Relaxed surfaces of Ni2Mo3Se4 (P-1)

Miller indices refer to the conventional cell with roughly a = 6.8 Å, b = 6.8 Å, c = 7.8 Å, alpha = 74.2°, beta = 75.2°, gamma = 86.0°. A slab's termination, or an adsorbate's site, needn't be the most stable one. Unless it was free, the lattice is the bulk crystal's, which may come from another functional.

A (100) slab with O added as an adsorbate (12 Mo, 8 Ni, 1 O and 16 Se atoms, net moment 7.5 μB), relaxed in RPBE with the first 24 atoms held:
37
Lattice="7.0138 0 0 2.1883 7.7775 0 0 0 25.9836" pbc="T T F"
Se 2.204 3.055 6.02
Se 3.414 7.371 6.002
Mo 7.039 1.809 6.577
Ni 2.414 5.322 6.833
Se 4.839 0.492 6.951
Se 5.797 4.018 7.071
Ni 7.161 5.942 7.554
Mo 2.281 1.155 7.824
Mo 1.044 3.482 8.365
Mo 2.192 7.582 8.351
Mo 5.752 2.12 8.875
Ni 3.095 5.12 9.169
Se 4.446 7.053 9.607
Se 3.211 2.777 9.705
Ni 7.86 5.746 9.891
Mo 1.015 1.484 10.217
Se 6.732 3.766 10.647
Se 5.813 0.232 10.66
Se 1.822 1.18 12.837
Se 2.742 4.715 12.823
Mo 7.54 3.463 13.267
Ni 2.883 6.978 13.593
Se 5.344 2.17 13.779
Se 6.297 5.671 13.876
Ni 7.682 7.599 14.346
Mo 2.761 2.85 14.629
Mo 0.506 1.447 15.121
Mo 1.561 5.147 15.128
Mo 6.336 3.759 15.655
Ni 3.615 6.781 15.932
Se 2.756 0.97 16.413
Se 3.738 4.447 16.506
Ni 8.396 7.39 16.681
Se 6.416 1.894 17.459
Se 7.381 5.308 17.455
Mo 1.735 3.076 17.557
O 2.165 2.949 19.194

A (100) slab (12 Mo, 8 Ni and 16 Se atoms, net moment 8.5 μB), relaxed in RPBE with the first 24 atoms held:
36
Lattice="7.0138 0 0 2.1883 7.7775 0 0 0 25.9836" pbc="T T F"
Se 2.204 3.055 6.02
Se 3.414 7.371 6.002
Mo 7.039 1.809 6.577
Ni 2.414 5.322 6.833
Se 4.839 0.492 6.951
Se 5.797 4.018 7.071
Ni 7.161 5.942 7.554
Mo 2.281 1.155 7.824
Mo 1.044 3.482 8.365
Mo 2.192 7.582 8.351
Mo 5.752 2.12 8.875
Ni 3.095 5.12 9.169
Se 4.446 7.053 9.607
Se 3.211 2.777 9.705
Ni 7.86 5.746 9.891
Mo 1.015 1.484 10.217
Se 6.732 3.766 10.647
Se 5.813 0.232 10.66
Se 1.822 1.18 12.837
Se 2.742 4.715 12.823
Mo 7.54 3.463 13.267
Ni 2.883 6.978 13.593
Se 5.344 2.17 13.779
Se 6.297 5.671 13.876
Ni 7.648 7.604 14.315
Mo 2.802 2.827 14.609
Mo 0.497 1.465 15.118
Mo 1.537 5.142 15.132
Mo 6.274 3.792 15.659
Ni 3.582 6.782 15.929
Se 2.758 0.929 16.413
Se 3.715 4.454 16.534
Ni 8.33 7.402 16.651
Mo 1.515 3.138 16.907
Se 6.35 1.891 17.463
Se 7.33 5.353 17.482

A (100) slab with CO added as an adsorbate (1 C, 12 Mo, 8 Ni, 1 O and 16 Se atoms, net moment 8.6 μB), relaxed in RPBE with the first 24 atoms held:
38
Lattice="7.0138 0 0 2.1883 7.7775 0 0 0 25.9836" pbc="T T F"
Se 2.204 3.055 6.02
Se 3.414 7.371 6.002
Mo 7.039 1.809 6.577
Ni 2.414 5.322 6.833
Se 4.839 0.492 6.951
Se 5.797 4.018 7.071
Ni 7.161 5.942 7.554
Mo 2.281 1.155 7.824
Mo 1.044 3.482 8.365
Mo 2.192 7.582 8.351
Mo 5.752 2.12 8.875
Ni 3.095 5.12 9.169
Se 4.446 7.053 9.607
Se 3.211 2.777 9.705
Ni 7.86 5.746 9.891
Mo 1.015 1.484 10.217
Se 6.732 3.766 10.647
Se 5.813 0.232 10.66
Se 1.822 1.18 12.837
Se 2.742 4.715 12.823
Mo 7.54 3.463 13.267
Ni 2.883 6.978 13.593
Se 5.344 2.17 13.779
Se 6.297 5.671 13.876
Ni 7.649 7.606 14.319
Mo 2.804 2.832 14.606
Mo 0.495 1.46 15.117
Mo 1.537 5.149 15.133
Mo 6.273 3.79 15.655
Ni 3.575 6.788 15.924
Se 2.768 0.927 16.382
Se 3.72 4.459 16.503
Ni 8.331 7.402 16.645
Mo 1.542 3.129 17.003
Se 6.321 1.894 17.439
Se 7.308 5.365 17.461
C 2.004 2.919 19.018
O 2.251 2.801 20.138
